Relaxed structures from a DFT study of CH2 adsorbed on Si-terminated hexagonal MoSi2(10-11)

They can include metastable forms and reference structures, such as a clean host or a free molecule. Learned potentials proposed many of the starting structures, and made any amorphous part.

A slab (CH2Mo18Si42), relaxed in rev-vdW-DF2 with the first 27 atoms held:
63
Lattice="10.3614 0 0 -1.1248 10.3002 0 0 0 22.5" pbc="T T F"
Si 4.466 0.665 6
Si 9.451 2.389 6.018
Si 7.545 4.098 6
Si 2.169 5.822 6.018
Si 0.262 7.532 6
Si 5.248 9.255 6.018
Si 1.502 1.751 6.596
Si 4.58 5.184 6.596
Si 7.659 8.617 6.596
Si 7.383 1.099 7.139
Mo 5.476 2.832 7.148
Si 0.1 4.532 7.139
Mo 8.555 6.265 7.148
Si 3.179 7.965 7.139
Mo 1.273 9.699 7.148
Mo 9.818 0.487 7.717
Mo 2.536 3.92 7.717
Mo 5.614 7.354 7.717
Si 3.408 1.566 8.296
Mo 8.417 3.292 8.287
Si 6.487 4.999 8.296
Mo 1.134 6.726 8.287
Si -0.796 8.433 8.296
Mo 4.213 10.159 8.287
Si 0.491 2.657 8.839
Si 3.57 6.09 8.839
Si 6.649 9.524 8.839
Si 1.392 0.376 9.374
Si 6.364 2.107 9.428
Si 4.465 3.803 9.38
Si 9.442 5.545 9.426
Si 7.546 7.241 9.375
Si 2.155 8.967 9.428
Si 8.765 1.478 10.078
Si 1.476 4.918 10.072
Si 4.564 8.345 10.088
Mo 2.339 2.552 10.511
Mo 5.42 5.99 10.478
Mo 8.498 9.424 10.477
Si 4.28 0.834 10.555
Si 7.35 4.276 10.585
Si 0.072 7.706 10.597
Mo 6.711 0.184 11.169
Mo 9.76 3.636 11.163
Mo 2.506 7.06 11.197
Mo 5.255 3.044 11.622
Mo 8.343 6.49 11.613
Mo 1.064 9.918 11.614
Si 0.294 1.26 11.809
Si 3.384 4.702 11.814
Si 6.477 8.142 11.835
Si 7.658 2.412 12.231
Si 3.452 9.312 12.237
Si 0.373 5.829 12.263
Si 8.775 0.015 12.827
Si 1.41 3.537 12.773
Si 6.32 5.166 12.823
Si 4.564 6.871 12.819
Si 9.382 8.612 12.828
Si 3.32 1.691 12.854
C 2.198 2.558 14.187
H 1.539 1.852 14.71
H 2.744 3.187 14.903

A slab (CH2Mo18Si42), relaxed in rev-vdW-DF2 with the first 27 atoms held:
63
Lattice="10.3614 0 0 -1.1248 10.3002 0 0 0 22.5" pbc="T T F"
Si 4.466 0.665 6
Si 9.451 2.389 6.018
Si 7.545 4.098 6
Si 2.169 5.822 6.018
Si 0.262 7.532 6
Si 5.248 9.255 6.018
Si 1.502 1.751 6.596
Si 4.58 5.184 6.596
Si 7.659 8.617 6.596
Si 7.383 1.099 7.139
Mo 5.476 2.832 7.148
Si 0.1 4.532 7.139
Mo 8.555 6.265 7.148
Si 3.179 7.965 7.139
Mo 1.273 9.699 7.148
Mo 9.818 0.487 7.717
Mo 2.536 3.92 7.717
Mo 5.614 7.354 7.717
Si 3.408 1.566 8.296
Mo 8.417 3.292 8.287
Si 6.487 4.999 8.296
Mo 1.134 6.726 8.287
Si -0.796 8.433 8.296
Mo 4.213 10.159 8.287
Si 0.491 2.657 8.839
Si 3.57 6.09 8.839
Si 6.649 9.524 8.839
Si 1.391 0.374 9.374
Si 6.361 2.104 9.443
Si 4.469 3.808 9.377
Si 9.438 5.536 9.424
Si 7.546 7.239 9.37
Si 2.162 8.976 9.419
Si 8.763 1.48 10.07
Si 1.478 4.912 10.078
Si 4.561 8.344 10.081
Mo 2.362 2.563 10.493
Mo 5.418 5.986 10.473
Mo 8.499 9.427 10.481
Si 4.269 0.842 10.603
Si 7.343 4.269 10.598
Si 0.061 7.693 10.578
Mo 6.709 0.168 11.159
Mo 9.777 3.624 11.151
Mo 2.49 7.067 11.175
Mo 8.336 6.489 11.609
Mo 1.042 9.906 11.608
Mo 5.268 3.08 11.681
Si 3.37 4.73 11.817
Si 6.483 8.143 11.827
Si 0.268 1.266 11.861
Si 7.683 2.386 12.229
Si 0.368 5.84 12.242
Si 3.458 9.256 12.223
Si 8.751 0.016 12.848
Si 1.384 3.474 12.823
Si 6.32 5.218 12.837
Si 4.548 6.879 12.819
Si 9.368 8.599 12.828
Si 2.879 1.612 12.924
C 4.476 2.23 13.643
H 5.083 1.405 14.043
H 4.348 3.011 14.402

A slab (CH2Mo18Si42), relaxed in rev-vdW-DF2 with the first 27 atoms held:
63
Lattice="10.3614 0 0 -1.1248 10.3002 0 0 0 22.5" pbc="T T F"
Si 4.466 0.665 6
Si 9.451 2.389 6.018
Si 7.545 4.098 6
Si 2.169 5.822 6.018
Si 0.262 7.532 6
Si 5.248 9.255 6.018
Si 1.502 1.751 6.596
Si 4.58 5.184 6.596
Si 7.659 8.617 6.596
Si 7.383 1.099 7.139
Mo 5.476 2.832 7.148
Si 0.1 4.532 7.139
Mo 8.555 6.265 7.148
Si 3.179 7.965 7.139
Mo 1.273 9.699 7.148
Mo 9.818 0.487 7.717
Mo 2.536 3.92 7.717
Mo 5.614 7.354 7.717
Si 3.408 1.566 8.296
Mo 8.417 3.292 8.287
Si 6.487 4.999 8.296
Mo 1.134 6.726 8.287
Si -0.796 8.433 8.296
Mo 4.213 10.159 8.287
Si 0.491 2.657 8.839
Si 3.57 6.09 8.839
Si 6.649 9.524 8.839
Si 1.387 0.377 9.378
Si 6.364 2.101 9.433
Si 4.477 3.801 9.363
Si 9.429 5.537 9.433
Si 7.55 7.239 9.367
Si 2.15 8.988 9.419
Si 8.763 1.467 10.077
Si 1.446 4.933 10.135
Si 4.555 8.349 10.072
Mo 2.34 2.59 10.49
Mo 5.428 5.997 10.464
Mo 8.506 9.416 10.472
Si 4.264 0.86 10.611
Si 7.352 4.272 10.588
Si 0.066 7.679 10.629
Mo 2.515 7.079 11.14
Mo 6.703 0.181 11.18
Mo 9.772 3.585 11.152
Mo 5.254 3.062 11.629
Mo 8.328 6.497 11.6
Mo 1.054 9.925 11.618
Si 3.452 4.758 11.697
Si 0.291 1.254 11.838
Si 6.465 8.139 11.796
Si 7.657 2.411 12.235
Si 3.462 9.275 12.214
Si 0.311 5.77 12.339
Si 6.33 5.181 12.827
Si 4.53 6.843 12.809
Si 9.376 8.58 12.827
Si 7.625 10.28 12.823
Si 3.173 1.734 12.887
Si 1.39 3.366 12.869
C 1.157 4.998 13.874
H 2.029 5.482 14.331
H 0.389 4.762 14.633

A slab (CH2Mo18Si42), relaxed in rev-vdW-DF2 with the first 27 atoms held:
63
Lattice="10.3614 0 0 -1.1248 10.3002 0 0 0 22.5" pbc="T T F"
Si 4.466 0.665 6
Si 9.451 2.389 6.018
Si 7.545 4.098 6
Si 2.169 5.822 6.018
Si 0.262 7.532 6
Si 5.248 9.255 6.018
Si 1.502 1.751 6.596
Si 4.58 5.184 6.596
Si 7.659 8.617 6.596
Si 7.383 1.099 7.139
Mo 5.476 2.832 7.148
Si 0.1 4.532 7.139
Mo 8.555 6.265 7.148
Si 3.179 7.965 7.139
Mo 1.273 9.699 7.148
Mo 9.818 0.487 7.717
Mo 2.536 3.92 7.717
Mo 5.614 7.354 7.717
Si 3.408 1.566 8.296
Mo 8.417 3.292 8.287
Si 6.487 4.999 8.296
Mo 1.134 6.726 8.287
Si -0.796 8.433 8.296
Mo 4.213 10.159 8.287
Si 0.491 2.657 8.839
Si 3.57 6.09 8.839
Si 6.649 9.524 8.839
Si 1.393 0.371 9.365
Si 6.353 2.097 9.422
Si 4.464 3.805 9.357
Si 9.444 5.545 9.422
Si 7.545 7.244 9.377
Si 2.163 8.961 9.428
Si 8.773 1.473 10.054
Si 1.492 4.921 10.083
Si 4.574 8.335 10.09
Mo 2.347 2.558 10.48
Mo 5.431 5.966 10.511
Mo 8.494 9.429 10.484
Si 4.272 0.833 10.573
Si 7.353 4.26 10.564
Si 0.083 7.713 10.589
Mo 6.701 0.201 11.175
Mo 9.788 3.64 11.154
Mo 2.515 7.07 11.2
Mo 5.209 3.006 11.594
Mo 8.352 6.501 11.604
Mo 1.047 9.927 11.603
Si 0.295 1.282 11.844
Si 3.377 4.713 11.832
Si 6.452 8.151 11.855
Si 0.384 5.847 12.224
Si 3.466 9.318 12.235
Si 7.635 2.442 12.26
Si 8.765 0.037 12.849
Si 3.141 1.711 12.828
Si 1.48 3.463 12.82
Si 9.381 8.617 12.827
Si 6.489 5.355 12.932
Si 4.601 6.847 12.856
C 6.543 3.512 13.535
H 5.533 3.073 13.794
H 7.066 3.45 14.502
